Relaxed surfaces of CsLa4Ni9ZnGe10 (Cc)

Miller indices refer to the conventional cell with roughly a = 54.0 Å, b = 4.2 Å, c = 8.3 Å, beta = 94.4°. A slab's termination, or an adsorbate's site, needn't be the most stable one. Unless it was free, the lattice is the bulk crystal's, which may come from another functional.

A (100) slab (4 Cs, 40 Ge, 16 La, 36 Ni and 4 Zn atoms), relaxed in r2SCAN with the first 72 atoms held:
100
Lattice="8.3466 0 0 0 8.4163 0 0 0 43.2894" pbc="T T F"
Ge 0.395 0.306 12.612
Ge 4.568 3.902 12.612
Ge 0.395 4.514 12.612
Ge 4.568 8.11 12.612
La 2.403 2.123 14.175
La 6.576 2.085 14.175
La 2.403 6.331 14.175
La 6.576 6.293 14.175
Ge 0.312 0.063 15.475
Ge 4.485 4.145 15.475
Ge 0.312 4.271 15.475
Ge 4.485 8.353 15.475
Ni 2.391 0.038 16.582
Ni 4.558 2.024 16.589
Ni 0.385 2.184 16.589
Ni 2.391 4.246 16.582
Ni 6.564 4.17 16.582
Ni 4.558 6.232 16.589
Ni 0.385 6.392 16.589
Ni 6.564 8.378 16.582
Ge 2.463 2.131 17.719
Ge 6.636 2.077 17.719
Ge 2.463 6.339 17.719
Ge 6.636 6.285 17.719
La 0.361 0.005 19.066
La 0.361 4.213 19.066
La 4.534 4.203 19.066
La 4.534 8.411 19.066
Ge 2.446 2.102 20.342
Ge 6.619 2.106 20.342
Ge 2.446 6.31 20.342
Ge 6.619 6.314 20.342
Zn 6.63 0.004 21.64
Ni 0.356 2.103 21.646
Ni 4.529 2.105 21.646
Zn 2.457 4.205 21.64
Zn 6.63 4.212 21.64
Ni 0.356 6.311 21.646
Ni 4.529 6.313 21.646
Zn 2.457 8.413 21.64
Ge 0.37 -0.001 22.948
Ge 4.544 0.001 22.948
Ge 0.37 4.208 22.948
Ge 4.544 4.209 22.948
La 2.455 2.098 24.217
La 6.629 2.11 24.217
La 2.455 6.306 24.217
La 6.629 6.318 24.217
Ge 0.379 0.017 25.568
Ge 0.379 4.225 25.568
Ge 4.552 4.191 25.568
Ge 4.552 8.4 25.568
Ni 6.645 0.069 26.712
Ni 0.327 2.126 26.69
Ni 4.5 2.082 26.69
Ni 2.472 4.139 26.712
Ni 6.645 4.277 26.712
Ni 0.327 6.334 26.69
Ni 4.5 6.29 26.69
Ni 2.472 8.348 26.712
Ge 2.42 2.049 27.812
Ge 6.594 2.159 27.812
Ge 2.42 6.257 27.812
Ge 6.594 6.367 27.812
La 0.332 0.018 29.112
La 0.332 4.226 29.112
La 4.506 4.19 29.112
La 4.506 8.398 29.112
Ge 2.496 1.801 30.675
Ge 6.669 2.407 30.675
Ge 2.496 6.009 30.675
Ge 6.669 6.615 30.675
Cs 4.145 4.221 8.517
Cs 8.319 8.403 8.517
Ge 2.076 1.696 10.745
Ge 6.25 2.513 10.745
Ge 1.964 5.901 10.757
Ge 6.137 6.724 10.757
Ni 6.624 0.423 11.649
Ni 4.218 1.738 11.633
Ni 0.045 2.47 11.633
Ni 2.45 3.786 11.649
Ni 6.623 4.633 11.639
Ni 2.45 7.991 11.639
Ni 4.135 5.942 11.665
Ni 8.309 6.683 11.665
Ni 6.239 0.368 31.625
Ni 0.378 1.679 31.65
Ni 4.553 2.527 31.639
Ni 0.379 5.889 31.639
Ni 4.552 6.738 31.65
Ni 2.065 8.048 31.625
Ni 2.149 3.845 31.656
Ni 6.322 4.571 31.656
Ge 4.067 0.412 32.531
Ge 0.007 3.799 32.544
Ge 4.18 4.617 32.544
Ge 8.24 8.004 32.532
Cs 6.25 2.092 34.772
Cs 2.077 6.325 34.772

A (110) slab (6 Cs, 60 Ge, 24 La, 54 Ni and 6 Zn atoms), relaxed in r2SCAN with the first 54 atoms held:
150
Lattice="8.3466 0 0 -2.0672 26.9916 0 0 0 29.3599" pbc="T T F"
Ge 6.203 2.091 12.385
Ni 0.008 2.983 12.485
Ni 2.112 23.025 12.676
Ge -0.04 23.917 12.779
La 2.403 5.476 13.03
La 6.576 5.473 13.068
Ge 2.029 2.029 13.178
Ni 4.182 2.926 13.218
Ni 0.385 7.888 13.158
Ni 4.558 7.876 13.317
Ge 2.463 9.01 13.298
Ge 6.636 9.006 13.352
Ge 2.446 11.624 13.532
Ge 6.619 11.624 13.527
Ni 0.356 12.924 13.632
Ni 4.529 12.924 13.63
La 2.455 15.486 13.837
La 6.629 15.487 13.826
Ni 0.327 17.954 14.002
Ni 4.5 17.95 14.047
Ge -1.677 21.949 14.033
Ni 4.553 22.926 13.997
Ge 6.594 19.075 14.057
Ge 2.42 19.067 14.167
Ni 6.624 2.818 14.536
Ge 2.496 21.902 14.637
Ge 0.395 3.777 14.72
Cs 2.107 26.337 14.672
Cs 6.28 26.335 14.688
Ni 0.38 22.861 14.824
Ge 0.312 6.612 15.185
Ge 4.568 3.729 15.33
Ge 4.485 6.602 15.311
Ni 2.391 7.714 15.296
Ni 2.451 2.754 15.362
Ni 6.564 7.708 15.372
La 0.361 10.188 15.523
La 4.534 10.187 15.533
Zn 2.457 12.753 15.732
Zn 6.63 12.753 15.725
Ge 0.37 14.057 15.831
Ge 4.544 14.057 15.83
Ge 0.379 16.671 16.018
Ge 4.552 16.668 16.051
Ni 6.645 17.815 16.055
Ni 6.286 22.754 16.145
Ni 2.472 17.804 16.192
Ge 4.133 23.651 16.182
La 0.332 20.204 16.293
La 4.506 20.201 16.329
Ge 6.203 1.763 16.581
Ni 0.008 2.655 16.681
Ni 2.112 22.697 16.872
Ge -0.04 23.589 16.975
Ge 6.048 3.07 8.1
Ni -0.16 3.774 8.449
Ge 1.957 2.949 8.731
La 6.615 6.166 8.737
La 2.462 6.098 8.786
Ge 2.459 9.42 9.03
Ni 4.107 3.571 9.08
Ge 6.606 9.427 9.053
Ge 2.452 12.19 9.092
Ge 6.615 12.196 9.097
Ni 0.358 8.393 9.339
Ni 4.532 8.354 9.394
Ni 0.362 13.155 9.716
Ni 4.532 13.169 9.714
La 2.461 15.758 9.668
La 6.634 15.799 9.669
Ge 2.482 19.159 9.821
Ge 6.679 19.255 9.777
Ge -1.577 21.934 9.842
Ni 4.655 22.807 10.011
Ni 0.398 18.207 10.063
Ni 4.591 18.248 10.102
Cs 2.033 26.804 10.143
Cs 6.25 26.833 10.087
Ge 2.428 22.451 10.263
Ni 6.556 3.333 10.37
Ge 0.348 4.293 10.623
Ni 0.276 22.916 10.758
Ni 2.414 8.083 11.042
Ni 2.379 3.156 11.113
Ge 0.336 6.876 11.076
Ni 6.591 8.074 11.079
Ge 4.524 4.099 11.198
Ge 4.504 6.897 11.185
La 0.356 10.544 11.268
La 4.535 10.554 11.292
Zn 2.453 13.024 11.482
Zn 6.628 13.038 11.482
Ge 0.373 14.373 11.69
Ge 4.539 14.375 11.692
Ge 0.387 16.909 11.912
Ge 4.558 16.918 11.933
Ni 6.654 18.072 11.861
La 4.513 20.519 11.946
Ni 6.322 23.003 11.921
Ge 4.148 23.935 11.924
Ni 2.476 18.069 11.957
La 0.415 20.482 12.001
La 6.656 5.178 17.328
Ge 2.039 1.735 17.436
Ni 4.215 2.663 17.439
La 2.41 5.141 17.379
Ni 0.374 7.638 17.423
Ge 2.461 8.796 17.406
Ge 6.636 8.816 17.442
Ni 4.559 7.638 17.502
Ni 4.537 12.548 17.679
Ni 0.367 12.555 17.679
Ge 2.45 11.376 17.876
Ge 6.627 11.394 17.883
La 2.454 15.089 18.071
La 6.625 15.084 18.054
Ge 6.611 18.774 18.187
Ge 6.625 21.579 18.163
Ni 4.48 22.52 18.246
Ni 0.351 17.573 18.274
Ni 4.52 17.569 18.299
Ge 2.441 18.789 18.28
Ni 6.521 2.759 18.601
Ge 2.449 21.381 18.733
Ni 0.312 22.34 18.99
Ge 0.323 3.257 19.099
Ni 2.478 7.346 19.173
Ni 6.646 7.393 19.223
Cs 6.205 25.864 19.22
Ni 2.546 2.858 19.348
Cs 2.074 25.833 19.272
Ge 4.662 3.731 19.515
Ge 0.374 6.43 19.497
Ge 4.573 6.394 19.556
La 4.539 9.845 19.705
La 0.366 9.852 19.698
Ge 0.358 13.556 19.919
Ge 4.544 13.559 19.924
Ni 2.453 17.278 20.009
Ni 6.628 17.315 19.964
Zn 6.623 12.348 20.299
Zn 2.452 12.361 20.276
Ge 0.357 16.235 20.308
Ge 4.551 16.25 20.326
Ni 6.208 22.114 20.28
La 0.376 19.497 20.619
La 4.566 19.575 20.564
Ge 4.056 22.726 20.628
Ni 1.943 21.894 20.909
Ge -0.196 22.589 21.264

A (712) slab (8 Cs, 80 Ge, 32 La, 72 Ni and 8 Zn atoms), relaxed in r2SCAN with the first 79 atoms held:
200
Lattice="11.8533 0 0 -2.8511 29.3987 0 0 0 28.0198" pbc="T T F"
Ni 10.605 12.687 11.84
Ni 4.581 12.648 11.928
Ni 7.537 12.657 11.852
Ge 0.429 16.971 11.945
La 3.12 9.79 12.229
La 9.055 9.793 12.221
Ge 5.568 24.485 12.205
Ge 6.049 2.641 12.343
Ge 0.161 2.656 12.308
Ge 5.926 16.799 12.335
Ge 9.07 18.832 12.342
Zn 1.629 6.835 12.546
Ni 4.586 6.846 12.537
Zn 7.561 6.837 12.542
Ni 10.511 6.845 12.538
Ge 0.18 11.03 12.765
Ge 6.083 11.021 12.787
Ge 3.423 26.261 12.796
La 3.091 3.885 12.861
La 9.024 3.888 12.855
Ge 2.579 18.607 12.855
Ni 4.497 1.021 13.201
Ni 7.6 1.038 13.181
Ni 10.477 1.043 13.152
Ge 8.915 26.087 13.19
Ni 1.56 0.993 13.283
Ge 0.128 5.054 13.372
Ge 6.058 5.055 13.369
Ni -1.291 17.387 13.401
Ni 1.701 24.908 13.472
Ge 9.066 13.108 13.615
Ni 7.884 17.303 13.6
La 0.174 27.621 13.583
La 6.127 27.632 13.559
Ge 3.061 13.077 13.686
Cs -0.066 21.043 13.674
Cs 5.873 21.048 13.663
Ni -0.979 24.816 13.672
Ni 4.118 17.18 13.871
Ni 7.105 24.7 13.946
Ni 1.368 17.068 14.135
Ge 3.192 28.836 14.052
Ge 9.03 28.8 14.133
La 0.148 14.287 14.161
La 6.049 14.277 14.184
Ni 4.359 24.58 14.206
Ge 3.101 7.436 14.427
Ge 9.027 7.436 14.428
Ge 9.072 23.517 14.405
Ni 10.507 11.477 14.535
Ni 1.593 11.454 14.641
Ni 4.549 11.464 14.564
Ni 7.617 11.493 14.552
Ge 9.295 15.777 14.657
La 0.132 8.597 14.941
La 6.067 8.6 14.934
Ge 2.581 23.292 14.918
Ge 9.026 1.463 15.02
Ge 2.938 15.606 15.047
Ge 3.061 1.447 15.055
Ge 6.082 17.639 15.055
Ni 1.598 5.653 15.249
Zn 4.573 5.643 15.254
Zn 10.494 5.641 15.259
Ni 7.523 5.652 15.251
Ge 3.095 9.828 15.499
Ge 9.046 9.837 15.477
Ge 0.435 25.068 15.508
La 0.103 2.691 15.573
La 6.036 2.694 15.567
Ge -0.409 17.414 15.567
Ge 5.927 24.894 15.903
Ni -1.342 29.226 15.913
Ni 1.761 29.243 15.893
Ni 4.638 29.248 15.865
Ni 7.575 29.198 15.996
Ge 3.07 3.862 16.082
Ge 8.994 3.861 16.085
Ni 7.575 16.193 16.114
Ge 9.078 15.457 8.228
Ge 3.234 15.577 8.245
La 6.188 16.612 8.593
La 0.168 16.683 8.721
Ni -1.733 19.459 8.707
Ni 7.533 19.284 8.827
Ge 8.883 9.848 8.859
Ge 2.958 9.852 8.869
Ni -1.594 27.141 8.987
Ge 3.403 17.944 9.254
Ni 1.978 14.021 9.439
Ni 4.46 13.951 9.449
Ge 3.134 3.847 9.519
Ge 9.024 3.867 9.519
La 0.149 11.079 9.489
La 6.073 11.096 9.485
Ni 7.763 13.964 9.497
Ni 10.259 13.96 9.514
Ge 8.313 26.161 9.506
Ge 8.984 17.789 9.623
Ge 0.286 19.926 9.569
Zn 4.438 8.153 9.804
Zn 10.365 8.153 9.792
Ge 5.507 19.532 9.831
La 0.165 5.05 10.127
La 6.085 5.045 10.127
Ge 3.141 12.098 10.093
Ge 9.041 12.073 10.111
Cs 2.992 22.566 10.1
Ge 6.261 27.615 10.091
Ni 1.866 8.128 10.179
Ni 7.784 8.14 10.178
Ge 0.208 27.39 10.321
Cs 8.893 22.427 10.416
Ge 3.175 6.184 10.645
Ge 9.098 6.192 10.636
Ni 1.725 18.556 10.665
La -2.712 29.074 10.696
Ni 1.86 2.337 10.768
Ni 4.357 2.312 10.799
Ni 7.746 2.34 10.771
Ni 10.278 2.373 10.784
La 3.168 28.931 10.775
Ge 0.204 14.314 10.889
Ni -0.952 18.479 10.919
Ni 4.702 26.2 10.907
Ge 6.074 14.309 11.035
Ni 2.061 26.174 11.028
Ni 7.098 18.305 11.13
Ni -1.806 26.092 11.218
Ge 9.028 0.482 11.382
Ni 4.388 18.293 11.432
Ge 3.059 0.462 11.453
La 3.12 15.491 11.547
Ni 7.323 25.819 11.52
Ge 0.098 8.604 11.638
Ge 6.026 8.611 11.647
La 9.054 15.485 11.55
Ge 0.201 24.936 11.631
Ni 1.601 12.648 11.824
Ni -1.298 23.722 16.196
La 3.161 26.426 16.215
La 9.061 26.389 16.242
Ge 6.089 12.019 16.292
Ni 4.938 16.09 16.295
Ge 0.091 11.994 16.362
Ni 7.916 23.648 16.38
Ni 1.039 15.903 16.493
Cs 8.846 19.843 16.525
Cs 2.693 19.931 16.526
Ni 4.079 23.57 16.643
Ni 10.222 15.725 16.804
Ge 0.215 27.628 16.764
Ge 6.086 27.599 16.842
La 8.995 12.878 16.939
Ge 6.03 22.311 16.944
Ni 1.357 10.125 17.001
Ni 10.718 10.123 17.045
Ni 4.844 10.179 16.994
Ni 7.342 10.177 16.998
Ni 1.352 23.518 16.968
La 3.097 12.942 17.066
Ge 0.197 6.293 17.162
Ge 6.116 6.31 17.155
Ge 6.336 14.607 17.53
Ni 4.768 4.384 17.611
Ni 10.719 4.358 17.608
Ge 0.071 0.41 17.731
Ge 6.053 0.449 17.692
La 3.126 7.439 17.673
La 9.043 7.444 17.676
Ge -0.077 14.221 17.705
Ge 3.012 16.509 17.653
Zn 1.498 4.325 17.947
Zn 7.408 4.353 17.939
Ge -0.517 22.36 17.882
Ge 8.438 15.936 18.242
La 3.07 1.383 18.296
La 8.989 1.442 18.314
Ge 0.15 8.61 18.29
Ge 6.086 8.666 18.27
Ge 9.29 23.91 18.333
Ni -1.516 27.926 18.263
Ni 7.833 27.893 18.335
Ni 1.928 27.967 18.267
Ni 4.407 27.964 18.36
Ni 4.315 14.91 18.544
Ni 1.934 14.774 18.651
Ni 7.293 22.866 18.735
Ge 3.008 23.996 18.678
Ge -0.021 2.668 18.93
Ge 5.889 2.695 18.916
Ni 4.921 22.581 18.916
La 6.082 25.222 19.125
La 0.169 25.386 19.172
Ni 1.232 22.622 19.3
Cs 5.683 18.46 19.422
Ge 9.124 26.349 19.516
Ge 3.122 26.467 19.598
Cs -0.07 17.29 19.827
Ge 3.162 21.729 20.007

A (91-2) slab (8 Cs, 80 Ge, 32 La, 72 Ni and 8 Zn atoms), relaxed in r2SCAN with the first 79 atoms held:
200
Lattice="11.8533 0 0 -3.0481 29.4098 0 0 0 28.0292" pbc="T T F"
Ni 4.711 10.762 11.844
Ni 1.607 10.766 11.87
Ni 10.524 10.808 11.946
Ge 6.373 6.464 11.954
La 3.147 13.641 12.232
La 9.067 13.644 12.239
Ge 8.456 28.359 12.218
Ge 0.012 6.638 12.348
Ge 0.18 20.788 12.325
Ge 6.083 20.797 12.346
Ge 3.156 4.604 12.353
Ni 1.645 16.6 12.548
Ni 7.573 16.599 12.546
Zn -1.305 16.596 12.557
Zn 4.617 16.598 12.561
Ge 0.172 12.421 12.807
Ge 6.137 12.406 12.772
Ge 6.307 26.583 12.81
Ge 8.518 4.83 12.865
La 3.12 19.555 12.878
La 9.055 19.551 12.87
Ni -1.346 22.395 13.19
Ni 4.549 22.408 13.219
Ni 7.617 22.419 13.189
Ge -0.05 26.755 13.201
Ni 1.593 22.458 13.278
Ni 4.65 6.05 13.408
Ge 0.162 18.392 13.387
Ge 6.089 18.392 13.387
Ni 4.587 27.939 13.487
Ni 1.971 6.135 13.611
Ge 3.154 10.325 13.613
La 3.061 25.222 13.598
La 9.014 25.212 13.575
Cs -0.043 2.39 13.673
Cs 5.872 2.394 13.684
Ge 8.991 10.36 13.694
Ni 1.908 28.029 13.683
Ni 10.055 6.259 13.882
Ni -1.858 28.146 13.957
Ni 7.309 6.37 14.145
Ge 0.073 24.044 14.147
Ge 6.078 24.013 14.076
La 6.089 9.148 14.168
La 0.135 9.159 14.193
Ni 7.246 28.265 14.218
Ge 3.116 16.006 14.432
Ge 9.046 16.005 14.43
Ge 0.106 29.329 14.417
Ni 4.6 11.94 14.532
Ni 1.723 11.958 14.555
Ni 10.473 11.962 14.581
Ge 3.385 7.66 14.665
Ni 7.536 12.003 14.658
Ge 8.516 0.145 14.929
La 0.159 14.837 14.944
La 6.079 14.839 14.95
Ge 9.046 21.983 15.036
Ge 0.168 5.8 15.064
Ge 8.877 7.834 15.059
Ge 3.095 21.993 15.057
Ni -1.343 17.795 15.259
Zn 1.629 17.794 15.273
Ni 4.586 17.795 15.258
Zn 7.561 17.792 15.268
Ge 3.149 13.602 15.483
Ge 9.037 13.617 15.518
Ge 3.319 27.779 15.522
Ge 5.53 6.025 15.576
La 6.067 20.747 15.581
La 0.132 20.75 15.589
Ni 1.561 23.603 15.93
Ni 4.63 23.614 15.901
Ni 7.519 23.591 15.902
Ge 8.815 27.951 15.912
Ni -1.395 23.653 15.989
Ni 1.662 7.246 16.119
Ge 3.101 19.588 16.098
Ge 9.027 19.588 16.099
Ge 3.154 7.982 8.236
Ge 9.164 7.853 8.253
La 0.271 6.822 8.6
Ni 4.204 3.98 8.715
La 6.099 6.747 8.728
Ni 1.617 4.15 8.838
Ge 3.303 13.587 8.874
Ge 9.226 13.585 8.876
Ni 1.29 25.696 9.004
Ge 9.339 5.488 9.262
Ni 7.921 9.425 9.443
Ni 10.404 9.471 9.447
Ni 1.847 9.481 9.513
Ni 4.342 9.466 9.526
La 0.192 12.339 9.5
La 6.121 12.351 9.496
Ge 3.127 19.594 9.536
Ge 9.014 19.576 9.529
Ge -0.655 26.679 9.521
Ge 6.22 3.508 9.581
Ge 3.066 5.647 9.635
Ge 11.442 3.905 9.841
Zn 1.816 15.284 9.812
Zn 7.749 15.279 9.827
Cs 8.927 0.868 10.111
Ge 9.102 11.335 10.099
Ge 3.136 11.359 10.133
La 0.146 18.4 10.137
La 6.068 18.389 10.143
Ge 9.147 25.225 10.113
Ni -1.541 15.309 10.183
Ni 4.383 15.308 10.191
Ge 3.098 25.453 10.33
Cs 2.978 1.007 10.427
Ni 7.662 4.879 10.674
Ge 3.071 17.255 10.661
Ge 9 17.251 10.658
La 0.177 23.765 10.709
Ni -1.555 21.069 10.789
Ni 1.889 21.101 10.807
Ni 4.386 21.133 10.798
Ni 7.775 21.105 10.794
La 6.054 23.909 10.79
Ni 4.986 4.958 10.93
Ge 6.147 9.119 10.892
Ni 7.587 26.648 10.921
Ge 0.151 9.125 11.045
Ni 4.951 26.666 11.039
Ni 1.181 5.132 11.14
Ni 1.083 26.754 11.23
Ni 10.327 5.145 11.442
Ge 9.06 22.961 11.404
Ge 3.098 22.979 11.472
Ni -1.644 27.022 11.535
La 9.061 7.944 11.554
La 3.143 7.951 11.559
Ge 0.224 14.825 11.649
Ge 3.091 27.905 11.643
Ge 6.149 14.831 11.653
Ni 7.551 10.777 11.825
La 6.046 26.423 16.23
Ni 1.587 29.125 16.209
Ni 10.878 7.347 16.305
Ge 0.179 11.422 16.288
La 0.094 26.454 16.252
Ge 6.027 11.443 16.371
Ni -1.051 29.197 16.39
Cs 8.63 3.509 16.535
Cs 2.93 3.595 16.534
Ni 6.978 7.539 16.502
Ni 6.967 29.278 16.653
Ni 4.314 7.71 16.814
Ge 3.094 25.225 16.777
La 3.085 10.559 16.945
Ge 8.97 25.246 16.859
Ge 0.112 1.127 16.954
Ni -1.061 13.265 16.986
Ni 1.436 13.257 17.014
Ni 7.289 13.315 17.026
Ni 4.236 29.329 16.979
La 9.042 10.5 17.074
Ni 4.801 13.314 17.051
Ge 0.083 17.133 17.16
Ge 6.002 17.142 17.165
Ge 0.426 8.833 17.536
Ni 1.39 19.087 17.636
Ni 7.315 19.074 17.621
Ge 8.952 6.931 17.665
Ge 5.865 9.217 17.72
La 3.079 15.989 17.687
La 9.021 15.998 17.683
Ge 0.1 23.035 17.734
Ge 6.065 22.998 17.708
Ge 5.417 1.077 17.895
Zn -1.225 19.093 17.937
Zn 4.675 19.101 17.947
Ge 2.527 7.502 18.248
Ge 0.147 14.773 18.275
Ge 6.052 14.831 18.305
La 3.091 22.047 18.306
La 9.01 22.011 18.328
Ni -1.132 24.946 18.342
Ni 1.368 24.921 18.277
Ni 4.797 24.875 18.289
Ge 0.32 28.933 18.344
Ni 7.275 24.885 18.362
Ni 10.259 8.532 18.55
Ni 1.372 0.569 18.746
Ni 7.877 8.665 18.662
Ge 5.891 28.851 18.688
Ni 10.853 0.855 18.925
Ge 0.255 20.78 18.936
Ge 6.186 20.753 18.939
La 8.962 27.625 19.135
La 3.05 27.462 19.186
Ni 7.165 0.815 19.313
Cs -0.23 4.975 19.43
Ge 0.152 26.494 19.528
Ge 6.002 26.379 19.611
Cs 5.876 6.142 19.833
Ge 9.096 1.712 20.014

A (001) slab (4 Cs, 40 Ge, 16 La, 36 Ni and 4 Zn atoms), relaxed in r2SCAN with the first 48 atoms held:
100
Lattice="4.2081 0 0 2.1041 26.9887 0 0 0 32.8874" pbc="T T F"
Ni 4.128 19.282 12.509
La 2.099 16.811 12.675
Ni 4.209 14.238 12.867
Ge 2.105 12.942 12.981
Ni 4.186 9.207 13.225
Ge 2.087 10.329 13.191
Ge 2.502 3.347 13.307
La 2.086 6.793 13.416
Ni 0.415 4.269 13.657
Ge 4.606 25.231 13.701
Ni 2.519 24.373 14.19
La 4.189 21.845 14.336
Ni 2.066 19.443 14.508
Ge 4.181 18.315 14.667
Ge 4.21 15.698 14.851
Zn 2.108 14.406 14.962
La 4.214 11.836 15.158
Ni 2.469 4.406 15.384
Ge 4.263 8.248 15.398
Ni 2.173 9.35 15.365
Cs 4.2 0.959 15.644
Ge 4.511 5.4 15.693
Ni 4.576 24.501 15.916
Ge 2.41 23.568 16.375
Ge 2.167 20.708 16.512
Ni 4.288 19.602 16.67
La 2.109 17.131 16.836
Ni 4.207 14.558 17.028
Ge 2.103 13.261 17.143
Ni 4.23 9.527 17.386
Ge 2.121 10.649 17.352
Ge 1.706 3.666 17.468
La 2.122 7.113 17.577
Ni 3.793 4.589 17.818
Ge 3.811 25.551 17.862
Ni 5.898 24.693 18.351
La 4.227 22.164 18.497
Ni 2.142 19.763 18.669
Ge 4.235 18.635 18.828
Ge 4.206 16.018 19.012
Zn 2.101 14.725 19.123
La 4.202 12.155 19.319
Ni 1.739 4.725 19.545
Ni 2.035 9.669 19.526
Ge 4.153 8.568 19.559
Cs 4.217 1.278 19.805
Ge 3.905 5.719 19.854
Ni 3.841 24.821 20.077
Ge 2.16 19.603 8.045
Ge 2.104 12.805 8.522
La 2.107 16.316 8.504
Ni 4.263 18.801 8.506
Ge 2.099 10.077 8.905
Ge 1.776 3.632 8.952
Ni 4.208 13.857 8.972
La 2.136 6.774 9.142
Ni 4.202 9.096 9.373
Ni 3.889 4.274 9.501
Ge 3.892 24.562 9.507
La 4.245 21.42 9.945
Ni 6.003 24.026 10.144
Ni 2.154 19.016 10.326
Ge 4.245 17.915 10.584
Ge 4.203 15.36 10.741
Zn 2.097 14.006 10.758
Cs 4.106 0.693 10.939
La 4.2 11.54 10.926
Ni 2.085 9.064 11.103
Ni 1.812 4.263 11.198
Ge 4.189 7.883 11.324
Ge 3.962 5.198 11.565
Ni 3.904 24.066 11.779
Ge 1.854 23.143 12.241
Ge 2.039 20.395 12.297
Ge 5.992 23.88 20.548
Ge 2.113 21.062 20.629
Ni 4.204 19.9 20.894
Ni 4.226 14.8 21.062
La 2.114 17.386 21.08
Ge 2.145 11.063 21.416
Ge 2.123 13.69 21.449
Ni 4.266 9.923 21.597
Ge 2.449 3.988 21.655
La 2.162 7.479 21.847
Ni 4.559 4.908 22
Ge 4.613 25.866 22.02
Ni 2.528 24.975 22.465
Ni 2.128 19.808 22.565
La 4.4 22.283 22.939
Ge 4.229 16.122 23.115
Ge 4.232 18.863 23.054
Ni 2.227 9.897 23.378
Ni 2.384 5.307 23.527
La 4.233 12.46 23.47
Zn 2.126 15.019 23.688
Ge 4.331 9.007 23.819
Ge 4.463 6.116 24.024
Ni 4.581 24.785 24.031
Cs 0.397 1.487 24.053
Ge 2.462 24.056 24.592

A (510) slab (6 Cs, 60 Ge, 24 La, 54 Ni and 6 Zn atoms), relaxed in r2SCAN with the first 60 atoms held:
150
Lattice="8.3466 0 0 -2.0672 28.8928 0 0 0 28.2321" pbc="T T F"
La 0.332 17.96 11.92
La 4.506 17.947 11.954
La 2.455 12.627 12.12
La 6.629 12.631 12.109
La 0.361 7.067 12.194
La 4.534 7.064 12.204
Cs 2.107 24.3 12.15
Cs 6.28 24.293 12.166
La 6.576 1.737 12.395
La 2.403 1.75 12.36
Ni 6.286 20.444 12.519
Ge 4.133 21.291 12.815
Ni 0.327 14.94 12.994
Ni 4.5 14.924 13.036
Ni 4.557 27.662 13.029
Zn 2.457 9.461 13.139
Zn 6.63 9.464 13.133
Ni 0.385 4.022 13.182
Ni 2.112 20.178 13.198
Ni 4.558 3.963 13.331
Ge 6.594 15.997 13.373
Ge 2.42 15.957 13.475
Ge -1.672 28.527 13.483
Ge 2.463 5.054 13.643
Ge 0.37 10.68 13.613
Ge 4.544 10.681 13.612
Ge -0.04 21.001 13.556
Ge 6.636 5.035 13.693
Ni 0.384 27.361 13.801
Ge 2.501 28.304 14.053
Ge 6.669 18.754 14.184
Ni 4.553 19.699 14.433
Ge 2.446 7.487 14.625
Ge 6.619 7.489 14.621
Ge 0.379 13.127 14.551
Ge 4.552 13.115 14.582
Ge 2.496 18.533 14.748
Ge 4.136 26.059 14.679
Ge 0.312 2.211 14.752
Ge 4.485 2.166 14.869
Ni 6.645 14.211 14.919
Ni 2.472 14.161 15.047
Ni 6.288 26.884 15.034
Ni 0.356 8.702 15.099
Ni 4.529 8.703 15.097
Ni 2.391 3.233 15.178
Ni 6.564 3.206 15.249
Ni 0.38 19.397 15.206
Ge -0.038 25.769 15.42
Ni 2.114 26.616 15.718
La 0.332 16.428 15.84
La 4.506 16.415 15.873
La 2.455 11.094 16.039
La 6.629 11.099 16.029
La 0.361 5.535 16.114
La 4.534 5.532 16.123
Cs 2.107 22.767 16.069
Cs 6.28 22.761 16.085
La 2.403 0.218 16.279
La 6.576 0.204 16.314
Cs -1.488 26.017 8.252
La 6.619 14.445 8.404
La 2.459 14.497 8.42
La 6.547 3.542 8.664
La 2.4 3.564 8.654
Ge 4.488 22.772 9.176
Ge 6.635 17.49 9.349
Ge 0.359 22.472 9.251
Ge 0.331 1.315 9.439
Ge 0.365 12.292 9.424
Ge 4.531 12.306 9.435
Ni 0.379 16.428 9.413
Zn 2.451 11.034 9.478
Zn 6.616 11.035 9.479
Ni 4.526 16.464 9.463
Ge 2.439 17.523 9.502
Ge 2.422 6.602 9.621
Ge 6.589 6.581 9.631
Ni 6.583 22.072 9.589
Ni 6.522 0.478 9.674
Ge 4.398 1.288 9.703
Ni 0.33 5.544 9.672
Ni 4.499 5.526 9.709
Ni 2.452 21.99 9.656
Ni 2.343 0.337 10.076
Ge 6.65 19.917 10.262
Ni 4.59 20.994 10.593
Ge 2.444 8.965 10.675
Ge 6.61 8.961 10.67
Ge 0.367 14.54 10.725
Ge 4.547 14.555 10.753
Ge 2.434 20.064 10.818
Ge 4.305 27.414 10.798
Ge 0.309 3.603 10.921
Ge 4.475 3.637 11.02
Ni 0.355 10.268 11.024
Ni 4.527 10.27 11.032
Ni 6.638 15.712 10.985
Ni 2.449 15.688 11.066
Ni -1.981 28.476 11.085
Ni 2.373 4.798 11.216
Ni 0.262 20.974 11.16
Ni 6.588 4.777 11.253
Ge 0.088 27.44 11.506
Ni 2.31 28.346 11.542
Ni 6.484 18.699 16.704
Ge 4.262 19.605 16.733
Ni 0.338 13.347 16.975
Ni 4.474 13.33 17
Ni 2.191 18.569 17.147
Ni 4.438 26.072 17.075
Ni 4.544 2.449 17.249
Ni 0.351 2.473 17.161
Ge 6.574 14.511 17.23
Ge 2.41 14.538 17.313
Zn 2.444 7.877 17.378
Zn 6.619 7.874 17.38
Ge 0.133 19.633 17.439
Ge -1.736 26.984 17.411
Ge 2.452 3.615 17.483
Ge 6.618 3.627 17.526
Ge 0.356 9.14 17.492
Ge 4.534 9.134 17.491
Ni 0.421 26.055 17.642
Ge 2.482 27.129 17.974
Ni 4.442 17.808 18.162
Ni 0.358 6.919 18.462
Ni 4.531 6.91 18.46
Ni 6.592 12.605 18.528
Ge 6.494 16.851 18.546
Ni 0.271 17.664 18.545
Ge 0.336 11.529 18.592
Ge 4.515 11.511 18.594
Ni 2.423 12.589 18.56
Ni -1.721 25.057 18.571
Ge 0.34 0.645 18.725
Ni 2.429 1.666 18.723
Ni 2.411 24.976 18.652
Ni 6.625 1.698 18.788
Ge 2.427 16.828 18.793
Ge 4.533 0.673 18.874
Ge 2.437 5.839 18.954
Ge 6.623 5.847 18.971
Ge 4.534 24.57 18.975
Ge 0.313 24.287 19.071
La 0.303 14.576 19.571
La 4.495 14.561 19.577
La 0.366 3.737 19.806
La 4.522 3.774 19.825
Cs 2.679 21.03 19.985
